Relaxed structures: F-43m ZnS(100) on Pnma CaMnO3(010)

2 cells of ZnS(100) on 1 of CaMnO3(010), with [001] along [001]; the film is strained by −1.7% and −2.4% in the plane and +2.5% along its normal. The learned potential PET-MAD placed the film on the substrate, for up to three pairs of terminations. DFT then relaxed up to 6 Å on each side of the interface, with the rest of the substrate held and the rest of the film rigid, and the same atoms of each slab alone.

The interface (12 Ca, 12 Mn, 36 O, 14 S and 14 Zn atoms), relaxed in r2SCAN+rVV10:
88
Lattice="5.2433 0 0 0 5.2808 0 0 0 53.76" pbc="T T F"
O 0.865 1.437 6.723
O 1.759 4.077 6.723
Mn 2.286 2.449 7.225
Mn 0.339 5.09 7.226
O 3.571 1.337 7.354
O 4.296 3.978 7.356
Ca 5.009 2.422 8.912
Ca 2.858 5.061 8.912
O 0.52 0.163 9.032
O 2.102 2.802 9.031
O 3.749 1.175 10.558
O 4.117 3.815 10.557
Mn 0.047 0.015 10.881
Mn 2.575 2.656 10.881
O 1.127 1.508 11.202
O 1.495 4.148 11.202
Ca 2.583 0.209 12.735
O 2.974 2.588 12.735
Ca 0.039 2.849 12.735
O 4.891 5.229 12.735
O 1.099 1.53 14.326
O 1.523 4.17 14.326
Mn 0 0 14.588
Mn 2.622 2.64 14.588
O 3.72 1.11 14.849
O 4.145 3.751 14.849
O 0.352 0.052 16.44
Ca 5.205 2.431 16.44
O 2.27 2.692 16.44
Ca 2.66 5.072 16.44
O 3.72 1.11 18.031
O 4.145 3.751 18.031
Mn 0 0 18.292
Mn 2.622 2.64 18.292
O 1.099 1.53 18.554
O 1.523 4.17 18.554
Ca 2.583 0.209 20.145
O 2.974 2.588 20.145
Ca 0.039 2.849 20.145
O 4.891 5.229 20.145
O 1.099 1.53 21.735
O 1.523 4.17 21.735
Mn 0 0 21.997
Mn 2.622 2.64 21.997
O 3.72 1.11 22.259
O 4.145 3.751 22.259
O 0.335 0.055 23.827
Ca 5.213 2.427 23.827
Ca 2.648 5.089 23.836
O 2.283 2.696 23.859
O 3.722 1.112 25.488
O 4.16 3.719 25.471
Mn 2.625 2.653 25.706
Mn 5.232 5.269 25.742
O 1.129 1.516 25.954
O 1.545 4.165 25.951
Ca 2.64 0.226 27.447
Ca 0.049 2.815 27.427
O 4.963 5.185 27.524
O 2.864 2.603 27.653
Zn 3.132 3.135 29.503
S 4.903 2.028 30.24
S 2.02 4.888 30.232
Zn 3.49 0.759 31.618
Zn 0.783 3.472 31.649
S 2.168 2.137 32.978
S 4.768 4.776 33.049
Zn 0.865 0.833 34.38
Zn 3.451 3.437 34.391
S 4.778 2.134 35.76
S 2.157 4.774 35.76
Zn 3.467 0.814 37.136
Zn 0.846 3.454 37.136
S 2.157 2.134 38.512
S 4.778 4.774 38.512
Zn 0.846 0.814 39.888
Zn 3.467 3.454 39.888
S 4.778 2.134 41.264
S 2.157 4.774 41.264
Zn 3.467 0.814 42.639
Zn 0.845 3.454 42.619
S 2.144 2.145 44.01
S 4.789 4.763 44.01
Zn 0.842 0.817 45.395
Zn 3.463 3.457 45.393
S 4.609 1.971 46.815
S 2.325 4.947 46.818
Zn 0.847 3.459 47.042

The strained slab of F-43m ZnS(100) alone (14 S and 14 Zn atoms), relaxed in r2SCAN+rVV10:
28
Lattice="5.2433 0 0 0 5.2808 0 0 0 30.24" pbc="T T F"
Zn 3.463 3.454 6.591
S 4.947 1.966 6.812
S 1.985 4.943 6.815
Zn 3.47 0.811 8.232
Zn 0.845 3.452 8.235
S 2.169 2.143 9.621
S 4.767 4.762 9.621
Zn 0.846 0.812 10.983
Zn 3.468 3.452 11.005
S 4.777 2.131 12.367
S 2.155 4.771 12.367
Zn 3.466 0.811 13.743
Zn 0.844 3.451 13.743
S 2.155 2.131 15.119
S 4.777 4.771 15.119
Zn 0.844 0.811 16.495
Zn 3.466 3.451 16.495
S 4.777 2.131 17.871
S 2.155 4.771 17.871
Zn 3.465 0.811 19.246
Zn 0.843 3.452 19.226
S 2.143 2.142 20.617
S 4.787 4.761 20.617
Zn 0.841 0.814 22.003
Zn 3.461 3.454 22
S 4.607 1.968 23.422
S 2.324 4.944 23.425
Zn 0.845 3.456 23.649

The interface (12 Ca, 12 Mn, 36 O, 14 S and 14 Zn atoms), relaxed in r2SCAN+rVV10:
88
Lattice="5.2433 0 0 0 5.2808 0 0 0 56" pbc="T T F"
O 0.865 1.437 6.607
O 1.759 4.077 6.608
Mn 2.286 2.449 7.109
Mn 0.339 5.09 7.11
O 3.571 1.337 7.238
O 4.296 3.978 7.24
Ca 5.009 2.422 8.796
Ca 2.858 5.061 8.796
O 0.52 0.163 8.916
O 2.102 2.802 8.915
O 3.749 1.175 10.442
O 4.117 3.815 10.441
Mn 0.047 0.015 10.765
Mn 2.575 2.656 10.765
O 1.127 1.508 11.086
O 1.495 4.148 11.086
Ca 2.583 0.209 12.619
O 2.974 2.588 12.619
Ca 0.039 2.849 12.619
O 4.891 5.229 12.619
O 1.099 1.53 14.21
O 1.523 4.17 14.21
Mn 0 0 14.472
Mn 2.622 2.64 14.472
O 3.72 1.11 14.733
O 4.145 3.751 14.733
O 0.352 0.052 16.324
Ca 5.205 2.431 16.324
O 2.27 2.692 16.324
Ca 2.66 5.072 16.324
O 3.72 1.11 17.915
O 4.145 3.751 17.915
Mn 0 0 18.176
Mn 2.622 2.64 18.176
O 1.099 1.53 18.438
O 1.523 4.17 18.438
Ca 2.583 0.209 20.029
O 2.974 2.588 20.029
Ca 0.039 2.849 20.029
O 4.891 5.229 20.029
O 1.099 1.53 21.619
O 1.523 4.17 21.619
Mn 0 0 21.881
Mn 2.622 2.64 21.881
O 3.72 1.11 22.143
O 4.145 3.751 22.143
O 0.333 0.063 23.716
Ca 5.217 2.436 23.715
O 2.287 2.693 23.716
Ca 2.648 5.081 23.719
O 4.153 3.743 25.349
O 3.711 1.104 25.377
Mn 5.237 0 25.626
Mn 2.622 2.653 25.626
O 1.096 1.535 25.839
O 1.53 4.184 25.816
Ca 2.655 0.199 27.297
Ca 5.196 2.83 27.296
O 2.882 2.624 27.454
O 4.974 5.201 27.456
S 1.188 1.425 29.755
Zn 0.128 0.413 31.369
Zn 2.204 2.491 31.364
S 3.792 1.456 32.688
S 1.17 4.092 32.674
Zn 2.493 0.117 34.066
Zn 5.09 2.793 34.07
S 1.171 1.455 35.431
S 3.791 4.097 35.453
Zn 5.102 0.136 36.817
Zn 2.481 2.776 36.817
S 3.792 1.456 38.193
S 1.17 4.096 38.193
Zn 2.481 0.136 39.569
Zn 5.102 2.776 39.569
S 1.17 1.456 40.945
S 3.792 4.096 40.945
Zn 5.102 0.136 42.321
Zn 2.481 2.776 42.321
S 3.792 1.456 43.707
S 1.17 4.097 43.682
Zn 2.462 0.121 45.069
Zn 5.115 2.795 45.069
S 1.168 1.459 46.451
S 3.792 4.1 46.457
Zn 4.798 0.446 47.762
Zn 2.784 2.478 47.758
S 3.786 1.459 49.383

The strained slab of F-43m ZnS(100) alone (14 S and 14 Zn atoms), relaxed in r2SCAN+rVV10:
28
Lattice="5.2433 0 0 0 5.2808 0 0 0 33.6" pbc="T T F"
S 1.168 1.462 6.968
Zn 0.171 0.45 8.603
Zn 2.17 2.466 8.605
S 3.791 1.458 9.921
S 1.169 4.099 9.914
Zn 2.496 0.12 11.303
Zn 5.085 2.797 11.303
S 1.168 1.458 12.663
S 3.79 4.098 12.685
Zn 5.1 0.138 14.047
Zn 2.479 2.778 14.047
S 3.789 1.458 15.423
S 1.168 4.098 15.423
Zn 2.479 0.138 16.799
Zn 5.1 2.778 16.799
S 1.168 1.458 18.175
S 3.789 4.098 18.175
Zn 5.1 0.138 19.551
Zn 2.479 2.778 19.551
S 3.79 1.458 20.937
S 1.168 4.099 20.912
Zn 2.461 0.123 22.299
Zn 5.113 2.797 22.299
S 1.166 1.461 23.681
S 3.79 4.102 23.687
Zn 4.796 0.448 24.992
Zn 2.782 2.48 24.988
S 3.784 1.461 26.613
